Relaxed surfaces of Ti4NC2O (R-3m)

Miller indices refer to the conventional cell with roughly a = 3.0 Å, c = 29.8 Å. A slab's termination, or an adsorbate's site, needn't be the most stable one. Unless it was free, the lattice is the bulk crystal's, which may come from another functional.

A (01-18) slab (8 C, 4 N, 4 O and 16 Ti atoms), relaxed in RPBE:
32
Lattice="3.0524 0 0 0 12.3316 0 0 0 21.3586" pbc="T T F"
C 1.526 1.603 7.355
O 1.526 4.665 7.409
C 1.526 7.776 7.387
N 1.526 10.831 7.418
Ti 0 0.004 7.549
Ti 0 2.971 7.54
Ti 0 6.356 7.539
Ti 0 9.339 7.593
C 0 0.049 9.601
Ti 1.526 1.502 9.579
O 0 3.145 9.553
C 0 6.253 9.563
N 0 9.318 9.57
Ti 1.526 10.888 9.634
Ti 1.526 4.801 9.658
Ti 1.526 7.758 9.654
Ti 0 6.219 11.724
Ti 0 9.349 11.704
Ti 0 12.307 11.7
O 1.526 1.631 11.806
Ti 0 3.274 11.78
C 1.526 4.727 11.757
N 1.526 7.79 11.789
C 1.526 10.855 11.796
Ti 1.526 1.805 13.818
Ti 1.526 4.772 13.81
Ti 1.526 7.769 13.766
Ti 1.526 10.752 13.819
O 0 0.112 13.95
N 0 6.277 13.941
C 0 3.173 14.003
C 0 9.332 13.971

A (01-18) slab with N added as an adsorbate (16 C, 9 N, 8 O and 32 Ti atoms), relaxed in RPBE with the first 32 atoms held:
65
Lattice="6.1048 0 0 0 12.3316 0 0 0 21.3586" pbc="T T F"
C 1.526 1.603 6.105
C 4.579 1.603 6.105
C 1.526 7.776 6.137
C 4.579 7.776 6.137
O 1.526 4.665 6.159
O 4.579 4.665 6.159
N 1.526 10.831 6.168
N 4.579 10.831 6.168
Ti 0 0.004 6.299
Ti 3.052 0.004 6.299
Ti 0 2.971 6.29
Ti 3.052 2.971 6.29
Ti 0 6.356 6.289
Ti 3.052 6.356 6.289
Ti 0 9.339 6.343
Ti 3.052 9.339 6.343
Ti 1.526 1.502 8.329
Ti 4.579 1.502 8.329
O 0 3.145 8.303
O 3.052 3.145 8.303
C 0 6.253 8.313
C 3.052 6.253 8.313
N 0 9.318 8.32
N 3.052 9.318 8.32
C 0 0.049 8.351
C 3.052 0.049 8.351
Ti 1.526 4.801 8.408
Ti 4.579 4.801 8.408
Ti 1.526 7.758 8.404
Ti 4.579 7.758 8.404
Ti 1.526 10.888 8.384
Ti 4.579 10.888 8.384
Ti 0 9.352 10.441
Ti 3.052 9.36 10.448
Ti 3.052 3.275 10.548
C 1.522 4.72 10.516
C 4.582 4.72 10.516
Ti 0 6.221 10.472
Ti 3.052 6.233 10.464
N 1.526 7.797 10.528
N 4.579 7.797 10.528
C 1.528 10.858 10.535
C 4.577 10.858 10.535
Ti 0 12.306 10.458
Ti 3.052 12.326 10.451
O 1.531 1.63 10.584
O 4.573 1.63 10.584
Ti 0 3.24 10.612
Ti 1.526 7.793 12.505
Ti 4.578 7.793 12.504
Ti 1.556 4.839 12.555
Ti 4.549 4.839 12.555
Ti 1.502 10.751 12.556
Ti 4.603 10.751 12.556
O 0 12.303 12.614
O 3.052 0.202 12.673
Ti 1.538 1.794 12.71
Ti 4.568 1.793 12.71
N 0 6.314 12.676
N 3.052 6.309 12.7
C 0 9.329 12.703
C 3.052 9.346 12.717
C 3.053 3.21 12.771
C 0 3.292 12.807
N 0 2.379 13.859
